Relaxed structures: amorphous SiO2/HfO2 with an oxide layer of 75% Nd and 25% Ac

Each slab has the added oxide between SiO2 below and HfO2 above. Learned potentials melted, quenched and relaxed it. DFT then relaxed only its middle, for up to 12 steps.

A slab (Ac2Hf24Nd6O108Si24), relaxed in r2SCAN:
164
Lattice="10.5 0 0 0 10.5 0 0 0 30" pbc="T T F"
O 7.487 4.775 5.431
O 4.785 4.361 5.54
O 6.222 2.207 5.703
O 2.153 3.563 5.9
O 9.976 4.324 5.864
O 9.567 6.902 5.896
Si 6.265 3.812 5.989
O 1.538 8.068 6.116
O 0.274 1.742 6.19
Si 8.825 5.439 6.194
O 9.984 9.557 6.285
O 6.051 10.086 6.263
O 8.296 1.01 6.357
Si 0.625 3.317 6.434
Si 3.409 4.463 6.423
O 2.889 5.972 6.445
O 4.306 8.141 6.52
Si 10.488 8.053 6.634
Si 6.728 1.001 6.687
Si 9.77 0.587 6.777
Si 2.859 7.511 6.885
Si 5.507 8.925 7.266
O 6.395 3.799 7.61
O 8.242 5.737 7.68
O 6.797 7.999 7.704
O 0.604 3.731 7.988
O 3.838 4.085 7.957
O 6.477 1.127 8.315
O 0.049 7.833 8.286
O 9.853 0.628 8.384
Si 7.15 6.618 8.497
O 2.609 7.785 8.468
Si 5.287 4.387 8.619
O 4.895 9.647 8.585
O 5.663 5.964 8.685
O 1.616 1.779 9.257
Si 1.281 8.118 9.272
Si 1.021 3.283 9.44
Si 5.589 0.338 9.457
Si 0.587 0.538 9.489
O 1.417 9.69 9.502
O 2.081 4.382 9.942
O 7.868 6.822 9.923
O 4.52 1.289 10.248
O 4.858 4.072 10.182
O 10.216 3.23 10.409
O 1.225 7.261 10.636
O 6.43 10.209 10.675
Si 3.397 4.286 10.872
O 0.121 0.706 11.024
O 8.249 1.42 11.039
O 8.719 9.067 10.981
Si 8.109 7.572 11.35
Si 9.712 2.02 11.386
Si 7.839 10.368 11.478
O 3.031 2.926 11.731
O 3.246 5.694 11.707
Si 4.031 1.603 11.772
Si 2.1 6.861 11.92
O 6.731 7.697 12.127
O 9.186 6.752 12.281
O 3.285 0.303 12.374
O 3.012 8.107 12.406
O 5.131 2.11 12.856
O 10.035 2.37 12.897
O 1.134 6.294 13.098
O 7.877 10.343 13.078
O 5.45 4.754 13.199
Si 3.056 9.498 13.347
Nd 5.213 6.939 13.473
Si 10.032 6.498 13.646
Si 5.005 3.457 13.992
Nd 1.263 3.649 13.957
O 1.685 9.639 14.141
O 4.387 9.178 14.208
Nd 10.073 0.388 14.412
O 9.825 5.078 14.394
O 3.483 3.49 14.533
Ac 6.119 0.523 14.686
O 9.964 7.714 14.707
O 6.117 2.981 15.072
O 8.232 1.129 15.392
O 0.272 2.398 15.391
O 6.316 7.411 15.414
Ac 8.534 3.292 15.856
O 3.412 6.924 16.14
Nd 1.534 8.378 16.244
Nd 8.31 8.211 16.393
O 10.163 9.842 16.544
Hf 4.876 8.238 16.664
O 3.393 9.694 16.704
O 6.508 9.708 16.697
Nd 3.206 5.322 18.005
O 1.054 6.681 18.026
O 5.347 6.741 18.1
O 8.453 6.575 18.16
O 1.484 1.219 18.31
O 4.969 1.215 18.307
O 8.426 1.281 18.258
O 1.209 4.032 18.301
O 5.215 4.059 18.316
O 8.46 4.064 18.311
O 1.455 9.232 18.445
O 8.438 9.238 18.468
Hf 3.203 0.045 18.644
Hf 10.225 0.08 18.558
O 4.95 9.189 18.576
Hf 6.693 0.074 18.681
Hf 6.745 5.318 18.789
Hf 10.192 5.331 18.78
Hf 1.497 2.673 19.836
Hf 4.921 2.683 19.844
O 3.191 6.81 19.763
Hf 8.464 2.613 19.892
Hf 1.444 7.886 19.907
Hf 4.944 7.825 19.99
Hf 8.466 7.929 19.977
O 3.223 1.528 20.103
O 6.709 1.561 20.128
O 10.204 1.557 20.061
O 6.745 6.736 20.228
O 10.184 6.747 20.215
O 3.213 4.015 20.25
O 10.196 9.31 20.314
O 6.772 4.079 20.373
O 10.157 4.074 20.373
O 3.173 9.284 20.372
O 6.737 9.303 20.366
O 1.458 2.904 22.022
O 4.961 2.901 22.02
O 8.456 2.903 22.019
O 1.463 8.154 22.026
O 4.956 8.153 22.02
O 8.457 8.152 22.022
O 1.458 0.182 22.218
O 4.956 0.181 22.219
O 8.458 0.179 22.216
O 1.459 5.432 22.216
O 4.959 5.43 22.214
O 8.459 5.431 22.216
Hf 3.208 4.318 22.502
Hf 6.707 4.318 22.503
Hf 10.208 4.319 22.504
Hf 3.207 9.567 22.508
Hf 6.706 9.568 22.504
Hf 10.208 9.569 22.507
Hf 1.458 1.655 23.606
Hf 4.957 1.655 23.607
Hf 8.457 1.656 23.604
Hf 1.46 6.903 23.608
Hf 4.959 6.904 23.604
Hf 8.459 6.904 23.607
O 3.206 0.508 24.033
O 6.708 0.509 24.029
O 10.207 0.51 24.031
O 3.209 2.95 23.978
O 6.708 2.952 23.98
O 10.205 2.951 23.977
O 3.21 5.757 24.029
O 6.709 5.759 24.028
O 10.209 5.759 24.031
O 3.211 8.199 23.984
O 6.705 8.201 23.979
O 10.207 8.2 23.982

A slab (Ac2Hf24Nd6O108Si24), relaxed in r2SCAN:
164
Lattice="10.5 0 0 0 10.5 0 0 0 30" pbc="T T F"
O 8.751 1.072 5.415
O 0.899 1.515 5.532
O 9.747 3.645 5.622
O 7.981 8.925 5.692
O 6.188 0.344 5.893
O 3.649 1.097 5.947
O 9.071 6.394 5.899
Si 9.928 2.061 6.003
Si 7.746 10.481 6.132
O 7.373 4.471 6.271
Si 8.949 4.845 6.404
Si 2.13 1.106 6.53
Si 8.864 7.868 6.574
Si 5.07 1.144 6.745
O 10.311 8.581 6.653
O 5.533 2.681 6.911
O 1.906 10.106 7.107
Si 6.373 3.944 7.422
O 9.815 1.931 7.632
O 8.029 0.079 7.738
O 2.064 2.247 7.663
O 5.334 5.141 7.763
Si 0.784 9.171 7.79
O 9.45 4.824 7.961
O 8.181 7.773 8.059
O 4.922 0.519 8.245
O 1.421 7.861 8.476
Si 9.256 0.728 8.57
O 7.304 3.575 8.715
O 10.433 10.126 8.802
O 3.167 4.187 8.912
Si 4.35 5.271 9.031
Si 2.384 2.801 9.127
O 3.718 6.763 9.111
Si 8.494 4.536 9.233
Si 2.695 7.955 9.497
O 3.301 9.45 9.535
Si 4.19 0.317 9.644
Si 8.077 7.447 9.639
O 7.775 5.872 9.748
O 3.26 1.628 9.904
O 8.707 1.23 9.996
O 1.079 2.871 10.032
O 1.163 5.434 10.437
O 9.378 4.05 10.45
O 4.966 4.958 10.497
O 9.42 7.841 10.499
O 6.821 8.051 10.485
O 5.274 0.12 10.785
Si 0.416 4.056 10.882
O 2.11 7.822 11.02
Si 8.589 1.406 11.621
Si 1.671 6.379 11.655
Si 4.58 5.269 12.056
Si 6.617 7.69 12.077
Si 9.601 7.712 12.128
O 3.053 5.785 12.246
Si 5.816 0.027 12.325
O 7.422 0.382 12.255
O 8.099 2.789 12.27
O 9.969 1.03 12.364
O 5.728 6.385 12.442
O 0.568 3.959 12.451
O 0.306 6.65 12.509
O 8.105 7.195 12.646
O 5.888 8.933 12.754
O 4.95 4.069 13.04
O 10.015 8.972 12.994
Ac 1.697 10.363 12.99
O 4.777 0.77 13.255
O 2.034 2.084 13.504
Nd 7.247 4.396 13.606
Si 1.097 3.365 13.884
Nd 8.841 1.295 14.521
O 2.122 8.417 14.524
Nd 4.053 2.535 14.639
O 2.157 4.322 14.633
O 10.291 3.125 14.812
O 6.835 2.571 14.897
O 0.448 0.257 15.219
Nd 10.289 8.416 15.26
O 3.106 0.011 15.729
O 7.27 5.255 15.684
O 8.527 9.895 15.756
O 9.983 6.289 15.878
Si 2.964 8.883 15.851
O 4.208 8.064 16.382
O 4.433 3.549 16.731
O 2.134 2.385 16.779
Ac 1.138 4.696 16.826
Hf 1.42 0.587 16.952
O 1.662 8.772 17.037
Nd 6.675 3.278 17.087
Hf 8.391 6.016 17.062
O 7.596 7.831 17.21
O 8.984 4.018 17.576
Hf 8.146 9.72 17.688
O 8.005 1.329 17.973
O 5.415 1.404 18.017
Hf 3.717 2.34 18.167
Nd 5.385 7.618 18.258
O 6.768 5.572 18.425
O 2.789 6.104 18.432
O 2.826 0.51 18.508
O 0.145 1.149 18.5
O 10.422 6.494 18.559
O 9.763 9.234 18.683
Hf 1.573 7.718 18.88
Hf 9.352 2.662 19.019
O 6.56 9.61 18.966
O 0.54 3.857 19.263
O 3.539 8.458 19.455
O 6.598 3.079 19.607
Hf 6.52 1.021 19.698
O 3.553 3.51 19.716
Hf 3.272 5.305 20.235
Hf 10.37 10.444 20.238
Hf 6.948 4.918 20.311
Hf 10.179 5.381 20.272
Hf 3.101 10.214 20.32
O 1.296 9.018 20.374
O 8.772 3.909 20.488
O 8.604 1.09 20.558
O 5.076 6.069 20.592
O 4.786 0.899 20.701
O 1.505 6.312 20.742
O 8.415 6.366 20.741
O 1.488 1.017 20.809
O 3.218 5.113 22.403
O 6.719 5.114 22.401
O 10.226 5.12 22.406
O 3.22 10.365 22.398
O 6.724 10.363 22.399
O 10.218 10.37 22.401
O 3.221 2.39 22.595
O 6.723 2.39 22.595
O 10.221 2.397 22.592
O 3.221 7.639 22.597
O 6.723 7.64 22.595
O 10.223 7.646 22.594
Hf 1.469 1.279 22.881
Hf 4.971 1.277 22.882
Hf 8.473 1.278 22.884
Hf 1.471 6.527 22.889
Hf 4.971 6.526 22.886
Hf 8.473 6.529 22.885
Hf 3.22 3.862 23.986
Hf 6.722 3.861 23.984
Hf 10.222 3.863 23.986
Hf 3.222 9.113 23.983
Hf 6.723 9.113 23.984
Hf 10.222 9.116 23.985
O 1.469 2.714 24.41
O 4.972 2.714 24.409
O 8.473 2.714 24.412
O 1.471 5.157 24.365
O 4.97 5.155 24.359
O 8.469 5.155 24.356
O 1.471 7.967 24.413
O 4.972 7.965 24.409
O 8.473 7.964 24.412
O 1.47 10.408 24.353
O 4.971 10.406 24.355
O 8.47 10.406 24.359

A slab (Ac2Hf24Nd6O108Si24), relaxed in r2SCAN:
164
Lattice="10.5 0 0 0 10.5 0 0 0 30" pbc="T T F"
O 8.5 3.417 5.074
O 6.526 1.433 5.592
Si 7.221 2.867 5.993
O 3.839 0.305 6.162
O 5.876 3.805 6.206
Si 9.366 3.855 6.463
Si 5.399 0.698 6.558
O 9.153 5.465 6.616
O 0.466 3.497 6.683
O 6.089 9.77 6.826
O 1.533 9.385 7.013
Si 2.679 0.043 7.31
O 8.234 2.994 7.346
O 3.312 3.668 7.306
O 7.688 7.738 7.404
O 1.906 1.447 7.542
Si 4.943 3.433 7.517
Si 1.785 3.06 7.608
O 5.182 1.82 7.749
Si 8.811 6.591 7.737
O 10.291 7.312 7.929
Si 6.584 8.789 7.994
Si 1.046 8.331 8.192
O 2.461 7.602 8.635
O 5.242 8.067 8.616
O 5.672 4.279 8.697
O 3.459 9.999 8.656
O 8.081 5.749 8.934
O 7.314 9.8 9.042
O 1.367 3.552 9.105
Si 3.756 8.474 9.187
O 0.505 9.265 9.406
Si 6.724 5.037 9.661
O 5.931 6.215 10.434
Si 2.189 3.799 10.55
Si 7.58 9.45 10.6
O 3.833 3.769 10.693
O 8.915 8.601 10.729
O 3.638 8.614 10.76
O 6.702 3.937 10.884
Si 10.454 8.993 10.898
O 1.76 5.286 11.062
O 6.518 8.447 11.231
O 5.387 1.812 11.366
O 7.476 0.286 11.495
O 1.62 2.602 11.521
Si 5.248 3.417 11.527
O 0.574 7.63 11.535
O 10.464 10.417 11.703
Si 6.239 6.975 11.827
Si 0.929 6.163 12.146
Si 6.127 0.736 12.277
Si 4.145 8.789 12.259
O 10.221 5.157 12.62
O 4.79 7.327 12.607
O 5.084 10.041 12.57
O 9.645 2.467 12.89
Si 10.003 0.834 12.979
O 7.022 6.288 13.002
Si 1.922 2.224 13.075
O 5.168 3.813 13.118
O 2.889 8.933 13.234
O 3.415 1.836 13.283
O 1.804 6.511 13.466
Si 10.241 3.848 13.586
O 1.008 0.962 13.737
O 6.461 1.294 13.775
O 8.935 0.101 13.872
O 1.327 3.491 13.942
Si 2.392 7.795 14.283
Nd 5.274 5.83 14.519
Hf 4.743 2.194 14.731
O 9.527 4.206 15.009
O 1.366 8.663 15.175
O 3.493 7.184 15.296
Hf 7.675 0.461 15.407
O 3.294 1.131 15.818
O 4.578 3.84 15.843
Hf 1.364 0.107 15.872
O 9.94 6.735 15.856
O 6.765 9.346 15.987
O 5.992 1.515 16.234
Si 10.011 5.193 16.262
O 6.473 5.97 16.442
O 9.838 10.11 16.425
O 8.534 1.956 16.478
Nd 7.146 3.711 16.843
O 0.999 4.887 16.866
O 0.826 1.673 16.963
Nd 8.187 7.807 17.044
Nd 2.558 3.188 17.121
Ac 1.551 7.355 17.352
O 9 4.991 17.516
O 2.133 9.839 17.581
Ac 4.846 10.246 17.643
Hf 9.595 1.004 17.892
O 7.804 10.446 18.361
Nd 5.156 5.83 18.519
O 3.634 7.463 18.53
O 9.997 7.913 18.586
O 3.187 1.729 18.892
O 3.322 4.368 18.941
O 6.771 7.676 18.877
O 6.763 4.087 18.974
O 10.084 2.73 19.083
O 10.434 0.115 19.643
Hf 2.037 0.166 19.577
Nd 10.157 5.089 19.716
O 3.679 9.634 19.809
O 5.898 1.442 19.862
O 1.419 6.907 20.119
Hf 7.184 10.466 20.24
Hf 3.18 3.106 20.523
Hf 3.275 7.796 20.519
Hf 10.274 8.285 20.509
Hf 6.859 3.018 20.647
O 5.028 6.626 20.747
O 8.861 6.7 20.739
Hf 6.903 7.429 20.84
Hf 10.261 2.022 20.907
O 8.315 1.415 20.962
O 1.762 1.533 21.004
O 5.798 9.22 21.034
O 1.458 4.038 21.088
O 1.593 9.214 21.133
O 5.054 3.801 21.179
O 8.751 3.897 21.167
O 8.521 9.181 21.162
O 3.387 2.79 22.805
O 6.884 2.794 22.808
O 10.39 2.797 22.804
O 3.389 8.041 22.797
O 6.888 8.045 22.801
O 10.388 8.047 22.805
O 3.39 0.068 22.999
O 6.89 0.073 22.994
O 10.39 0.073 22.991
O 3.388 5.316 22.993
O 6.89 5.32 22.995
O 10.387 5.324 23.002
Hf 1.635 4.205 23.287
Hf 5.138 4.201 23.287
Hf 8.639 4.207 23.289
Hf 1.639 9.456 23.283
Hf 5.14 9.455 23.283
Hf 8.64 9.456 23.283
Hf 3.389 1.539 24.39
Hf 6.89 1.538 24.389
Hf 10.39 1.54 24.385
Hf 3.39 6.789 24.38
Hf 6.889 6.792 24.384
Hf 10.389 6.794 24.39
O 1.637 0.39 24.812
O 5.142 0.392 24.811
O 8.64 0.391 24.811
O 1.635 2.832 24.762
O 5.134 2.834 24.765
O 8.641 2.832 24.759
O 1.641 5.643 24.813
O 5.139 5.643 24.807
O 8.637 5.644 24.818
O 1.641 8.084 24.756
O 5.138 8.084 24.755
O 8.638 8.086 24.757

A slab (Ac2Hf24Nd6O108Si24), relaxed in r2SCAN:
164
Lattice="10.5 0 0 0 10.5 0 0 0 29" pbc="T T F"
O 1.021 2.878 5.037
O 8.848 3.365 5.017
O 9.662 0.844 5.167
O 3.728 3.622 5.202
O 1.872 5.429 5.224
O 8.555 5.945 5.246
O 8.934 8.699 5.164
O 5.6 1.878 5.505
O 6.349 4.383 5.498
Si 10.038 2.383 5.557
Si 2.183 3.877 5.632
Si 7.954 4.515 5.763
O 3.03 7.819 5.851
Si 8.817 10.15 5.899
Si 5.149 3.364 5.95
Si 9.135 7.288 5.966
O 4.617 9.996 6.019
O 7.244 10.468 6.016
O 0.26 7.228 6.143
Si 1.817 6.752 6.179
Si 5.798 0.552 6.395
Si 4.233 8.568 6.686
O 5.679 7.827 6.881
O 10.024 2.492 7.184
O 2.139 3.711 7.253
O 8.223 7.359 7.324
O 8.171 4.303 7.378
O 9.385 9.998 7.4
O 4.959 3.397 7.578
O 2.187 6.271 7.69
O 5.723 0.973 7.978
Si 6.803 7.678 8.05
Si 9.48 3.697 8.126
O 0.044 4.913 8.229
O 3.749 8.803 8.2
O 1.15 9.013 8.197
Si 1.66 4.864 8.285
Si 10.202 9.527 8.681
Si 5.437 2.406 8.801
O 6.955 8.993 8.989
Si 2.478 9.286 9.009
O 6.367 6.504 9.091
O 2.533 0.356 9.295
O 9.313 3.09 9.582
O 9.42 8.397 9.587
O 2.173 4.438 9.733
O 10.321 0.231 9.786
O 6.476 3.168 9.844
O 4.324 2.052 9.892
Si 7.981 8.824 10.24
O 2.428 8.444 10.394
Si 3.214 1.122 10.537
Si 6.157 6.77 10.681
O 4.939 7.808 10.947
O 8.076 10.203 11.062
Si 9.522 3.275 11.175
O 7.48 7.609 11.21
Si 9.635 0.283 11.284
O 2.181 2.121 11.261
Si 2.041 3.799 11.253
Si 6.604 3.823 11.374
O 5.963 5.361 11.421
Si 3.674 8.691 11.42
O 3.833 10.358 11.464
O 0.407 4.012 11.59
O 8.201 4.076 11.667
O 9.509 1.795 11.809
O 3.135 4.473 12.136
O 10.234 9.829 12.395
O 5.951 3.03 12.593
O 3.168 8.153 12.816
Nd 0.733 7.771 12.951
Nd 3.819 6.03 13.738
O 1.568 5.877 13.79
O 6.15 0.776 13.985
Si 5.634 2.312 14.09
Ac 7.729 9.411 14.148
O 5.64 7.985 14.302
O 4.019 2.253 14.356
Ac 3.509 10.315 14.441
O 9.668 7.448 14.641
O 1.488 8.892 14.718
Nd 0.113 4.878 15.211
O 6.153 3.197 15.346
O 9.402 2.792 15.387
O 3.845 6.499 15.948
O 1.453 3.239 16.027
O 9.653 10.14 16.026
Hf 0.267 8.307 16.135
Hf 0.255 1.54 16.188
Hf 5.479 7.831 16.287
O 7.169 9.172 16.348
O 2.048 0.588 16.421
O 4.362 9.631 16.416
O 1.02 6.402 16.57
Nd 3.655 3.04 16.669
O 6.844 6.451 16.876
Nd 7.739 3.187 17.091
Hf 2.621 6.602 17.799
O 1.629 8.56 17.791
Hf 8.311 10.012 17.832
O 9.842 1.443 17.907
O 7.217 1.111 17.95
O 9.139 4.984 18.029
O 9.528 8.158 17.953
O 3.935 1.363 18.066
O 3.492 4.857 18.138
O 4.215 7.938 18.106
Hf 3.13 10.05 18.051
O 5.98 3.602 18.488
Hf 7.978 6.702 18.487
O 7.047 8.684 18.899
O 1.143 3.208 19.287
O 1.186 6.475 19.348
O 1.424 10.317 19.519
Nd 5.588 1.486 19.557
Hf 4.865 4.785 19.649
Hf 0.294 8.448 19.594
Hf 0.217 1.518 19.734
Hf 10.429 4.766 19.651
O 6.422 6.26 19.664
Hf 5.324 8.067 19.789
O 4.285 9.898 19.915
O 9.341 10.038 19.915
O 9.256 3.05 20.204
O 3.919 6.592 20.229
O 9.263 6.635 20.176
O 4.088 3.098 20.3
O 5.211 1.322 21.824
O 10.458 1.319 21.805
O 5.208 4.82 21.824
O 10.458 4.814 21.809
O 5.211 8.316 21.823
O 10.459 8.32 21.807
O 2.683 1.318 22.012
O 7.929 1.315 22.008
O 2.684 4.814 22.014
O 7.929 4.817 22.002
O 2.685 8.319 22.013
O 7.93 8.315 21.999
Hf 3.8 3.066 22.31
Hf 9.047 3.067 22.287
Hf 3.801 6.567 22.307
Hf 9.049 6.566 22.286
Hf 3.799 10.069 22.306
Hf 9.047 10.066 22.285
Hf 1.206 1.316 23.395
Hf 6.465 1.314 23.406
Hf 1.21 4.813 23.396
Hf 6.466 4.816 23.403
Hf 1.21 8.317 23.394
Hf 6.467 8.313 23.401
O 2.358 3.063 23.831
O 5.171 3.07 23.783
O 7.614 3.067 23.819
O 10.416 3.065 23.762
O 2.356 6.566 23.823
O 5.17 6.567 23.783
O 7.614 6.566 23.817
O 10.417 6.567 23.761
O 2.355 10.066 23.827
O 5.17 10.069 23.778
O 7.613 10.06 23.82
O 10.414 10.072 23.76

A slab (Ac2Hf24Nd6O108Si24), relaxed in r2SCAN:
164
Lattice="10.5 0 0 0 10.5 0 0 0 30" pbc="T T F"
O 0.058 4.29 5.469
O 0.013 8.662 5.461
O 8.322 10.027 5.54
O 9.067 2.102 5.577
O 1.52 6.485 5.712
O 8.272 7.332 5.735
O 2.605 4.09 5.834
O 2.578 8.879 5.801
O 6.614 1.457 5.858
O 8.034 4.657 5.931
Si 9.26 3.594 6.138
Si 9.034 8.709 6.11
Si 8.101 0.973 6.213
Si 1.323 4.971 6.208
Si 1.286 8.006 6.189
O 4.821 10.1 6.224
O 4.25 2.17 6.318
O 4.728 7.453 6.355
Si 5.319 1.043 6.714
Si 3.852 3.66 6.746
O 4.949 4.838 6.656
Si 8.076 6.075 6.738
Si 3.943 8.838 6.651
Si 5.199 6.271 7.361
O 6.773 6.34 7.622
O 9.126 8.83 7.735
O 8.233 0.871 7.836
O 9.481 3.463 7.755
O 1.112 4.947 7.837
O 9.29 6.03 7.82
O 1.049 8.034 7.802
O 3.565 8.89 8.23
O 5.707 0.946 8.304
O 3.523 3.583 8.306
Si 10.117 4.784 8.459
Si 10.39 8.672 8.738
O 4.507 6.543 8.808
O 0.218 10.253 8.925
Si 7.152 0.854 9.055
O 1.491 1.993 9.083
Si 3.892 7.889 9.45
Si 2.626 3.113 9.572
O 7.191 9.933 9.836
Si 0.66 0.889 9.959
O 7.336 2.063 10.092
O 2.14 4.582 10.1
O 10.066 4.773 10.06
O 10.49 8.034 10.245
O 2.573 7.572 10.291
O 4.882 8.681 10.469
O 9.871 1.662 10.614
O 3.225 2.513 11.013
Si 0.856 4.769 11.046
Si 6.437 9.058 10.999
O 1.438 0.216 11.18
Si 1.27 7.719 11.241
Si 8.448 2.054 11.271
O 7.249 7.787 11.461
O 0.954 6.192 11.834
O 0.943 3.518 12.047
O 8.312 3.484 12.025
O 5.986 10.031 12.214
Nd 3.625 10.355 12.265
O 8.232 0.899 12.392
Si 2.462 2.973 12.478
O 1.734 8.523 12.56
Nd 10.445 0.171 13.243
O 2.261 1.576 13.299
O 3.129 4.15 13.314
O 4.909 1.336 13.562
Nd 7.704 7.18 13.577
Si 8.519 3.5 13.654
Hf 6.779 0.658 13.893
O 9.8 2.558 13.947
O 9.442 8.675 13.89
Ac 2.65 6.391 14.104
O 8.752 5.032 14.152
O 5.279 7.198 14.231
O 7.166 2.834 14.377
O 3.948 9.482 14.649
O 6.739 9.23 14.688
O 8.65 0.612 15.095
Si 5.246 8.581 15.063
Nd 3.528 1.475 15.33
O 1.056 0.642 15.624
O 0.771 6.529 15.778
Hf 10.063 2.037 15.939
O 5.967 0.98 15.965
O 4.635 3.413 16.03
O 0.608 3.725 16.038
Hf 9.776 5.232 16.123
Nd 9.1 9.087 16.131
O 3.681 6.098 16.18
O 8.095 6.877 16.195
Hf 6.674 2.894 16.467
O 8.533 3.478 16.551
O 5.424 8.538 16.736
Si 4.424 4.837 16.809
O 6.058 5.013 17.152
O 9.678 0.956 17.616
Hf 6.739 6.99 17.734
Hf 6.017 10.395 17.733
O 4.052 0.962 17.883
O 10.477 8.383 17.948
Nd 1.551 6.551 18.046
O 3.457 4.573 18.08
O 10.034 5.425 18.074
O 7.548 9.079 18.122
O 7.034 1.625 18.213
Ac 1.361 10.405 18.157
O 2.869 8.498 18.518
O 5.207 6.692 19.163
O 8.042 6.706 19.168
Hf 8.866 1.547 19.409
O 9.892 3.136 19.456
Hf 9.338 8.308 19.695
Hf 4.207 1.325 19.815
O 5.378 10.15 19.766
O 9.992 10.205 19.845
Hf 9.175 4.992 19.943
Hf 3.898 4.805 19.993
Hf 4.082 8.136 19.954
O 2.439 0.629 20.218
O 4.995 3.096 20.173
O 0.109 6.913 20.302
O 2.327 3.749 20.371
O 7.57 3.754 20.465
O 2.865 6.553 20.55
O 8.098 1.016 21.247
O 3.26 9.086 21.541
O 0.297 1.523 21.566
O 0.004 4.752 21.612
O 8.291 5.849 21.676
O 8.463 8.68 21.732
O 4.875 5.063 21.792
O 5.779 8.438 21.873
Hf 1.382 3.232 22.038
Hf 6.366 3.545 22.058
Hf 6.808 10.283 22.141
Hf 1.668 10.387 22.073
O 5.671 1.623 22.213
Hf 1.274 6.494 22.295
O 0.816 8.463 22.409
O 2.695 1.783 22.565
Hf 6.946 6.967 22.82
Hf 9.366 1.468 22.983
O 2.31 4.689 23.044
O 7.999 2.963 23.105
Hf 9.155 4.776 23.201
Hf 4.154 8.603 23.276
Hf 9.539 8.747 23.442
O 6.876 5.039 23.507
O 2.857 7.017 23.502
O 0.187 0.019 23.594
Hf 4.281 1.374 23.646
O 10.462 3.157 23.626
Hf 4.164 5.276 23.607
O 8.188 10.425 23.649
O 10.238 6.436 23.686
O 2.959 10.165 23.806
O 5.472 10.184 23.767
O 5.243 6.989 24.04
O 4.612 3.324 24.121
O 8.005 7.725 24.213

A slab (Ac2Hf24Nd6O108Si24), relaxed in r2SCAN:
164
Lattice="10.5 0 0 0 10.5 0 0 0 29" pbc="T T F"
O 4.976 3.59 5.073
O 7.311 4.863 5.124
O 5.118 6.359 5.133
O 6.064 8.851 5.185
O 5.819 0.955 5.274
O 8.28 0.032 5.405
O 8.697 2.614 5.379
O 0.345 1.408 5.452
O 3.318 1.573 5.551
Si 5.746 4.946 5.589
Si 4.845 2.131 5.825
O 3.46 8.271 5.788
Si 6.719 10.214 5.81
Si 8.514 4.124 5.937
O 9.864 5.05 5.882
Si 5.002 7.804 5.863
Si 9.296 1.217 5.955
Si 1.825 1.175 6.129
O 1.703 10.051 6.135
O 1.164 7.209 6.34
Si 2.095 8.552 6.615
Si 0.31 5.913 6.914
O 5.679 4.941 7.222
O 5.481 2.404 7.335
O 1.847 2.175 7.417
O 7.958 3.794 7.433
O 6.62 9.999 7.447
O 5.318 7.782 7.463
O 9.252 0.925 7.584
O 1.253 4.799 7.646
Si 6.4 3.652 7.906
O 9.771 6.56 7.939
O 2.117 8.838 8.213
Si 1.799 3.466 8.396
Si 5.643 9.071 8.396
O 8.858 8.914 8.614
O 4.357 10.012 8.714
Si 9 0.039 8.912
O 3.118 3.933 9.222
Si 9.534 7.553 9.211
Si 2.881 9.727 9.314
O 0.765 2.848 9.549
O 6.415 3.56 9.497
O 10.458 0.166 9.628
O 2.409 0.721 9.703
O 7.905 0.774 9.81
O 6.222 8.791 9.831
Si 0.95 1.312 10.117
O 0.421 7.685 10.089
O 8.528 6.843 10.304
O 2.57 6.224 10.467
Si 3.265 4.77 10.631
O 2.78 8.842 10.672
Nd 6.105 0.297 10.899
Si 1.794 7.563 10.955
Si 5.993 3.701 11.051
O 4.817 4.86 11.059
O 5.395 2.349 11.621
O 0.761 1.434 11.697
O 2.424 4.004 11.79
Si 8.341 7.373 11.828
O 7.288 4.014 11.929
O 8.814 8.96 12.033
Nd 9.533 4.288 12.27
O 6.869 7.709 12.547
O 1.515 7.511 12.554
O 9.177 6.401 12.832
O 6.819 0.028 13.044
Si 1.044 0.992 13.229
Si 7.58 9.124 13.174
Si 2.326 3.591 13.357
O 2.404 1.912 13.54
O 1.523 9.962 13.489
O 0.796 3.84 13.781
O 10.14 1.367 13.927
Si 1.586 8.366 13.964
Ac 6.834 2.571 14.293
O 3.498 4.141 14.3
O 8.74 4.102 14.406
O 8.165 8.796 14.623
O 2.884 7.977 14.864
O 0.326 8.159 14.995
Nd 4.544 6.22 15.444
Nd 8.934 6.494 15.355
Hf 10.163 2.925 15.553
Nd 9.469 10.248 15.747
Ac 3.59 2.046 15.891
O 5.788 4.298 15.907
O 6.745 6.961 15.919
O 5.812 1.232 16.03
O 1.064 1.444 16.035
O 8.499 1.831 15.961
O 0.158 4.754 16.161
Nd 1.678 8.184 17.155
O 2.599 6.036 17.387
O 8.218 9.154 17.425
O 2.87 10.387 17.518
O 10.333 2.8 17.808
O 2.354 3.013 17.784
O 5.039 6.452 17.775
O 10.443 6.617 17.794
O 0.15 9.972 17.76
O 4.941 2.833 17.898
Hf 6.187 4.648 17.883
Hf 6.369 1.275 17.995
Hf 1.072 4.773 17.97
O 5.585 9.803 17.985
Hf 1.287 1.156 18.147
Hf 6.622 7.981 18.072
O 7.477 3.188 18.344
O 7.656 5.951 18.367
O 8.04 0.896 19.124
O 2.79 8.202 19.178
Hf 9.208 9.711 19.259
Hf 3.977 9.916 19.28
Hf 9.126 2.677 19.359
Hf 3.724 6.427 19.352
Hf 9.268 6.568 19.407
Hf 3.656 2.996 19.459
O 2.519 4.745 19.65
O 2.692 1.181 19.655
O 10.176 4.64 19.688
O 5.154 4.664 19.748
O 7.918 8.146 19.654
O 10.466 1.11 19.815
O 5.255 1.165 19.779
O 5.24 8.046 19.803
O 10.48 8.184 19.879
O 4.05 2.891 21.474
O 9.301 2.887 21.474
O 4.053 6.384 21.469
O 9.3 6.389 21.469
O 4.05 9.901 21.467
O 9.299 9.899 21.465
O 1.325 2.889 21.673
O 6.576 2.886 21.663
O 1.323 6.386 21.666
O 6.574 6.382 21.67
O 1.323 9.891 21.663
O 6.572 9.886 21.666
Hf 0.207 1.139 21.958
Hf 5.457 1.137 21.955
Hf 0.209 4.636 21.961
Hf 5.457 4.633 21.96
Hf 0.21 8.139 21.953
Hf 5.463 8.135 21.956
Hf 2.794 2.888 23.06
Hf 8.04 2.884 23.056
Hf 2.795 6.386 23.052
Hf 8.045 6.383 23.055
Hf 2.794 9.891 23.05
Hf 8.045 9.888 23.052
O 4.083 1.139 23.429
O 9.332 1.136 23.43
O 4.085 4.638 23.433
O 9.333 4.638 23.429
O 4.087 8.14 23.422
O 9.337 8.14 23.422
O 1.641 1.136 23.484
O 6.89 1.137 23.481
O 1.645 4.64 23.487
O 6.893 4.632 23.485
O 1.648 8.139 23.475
O 6.898 8.134 23.481
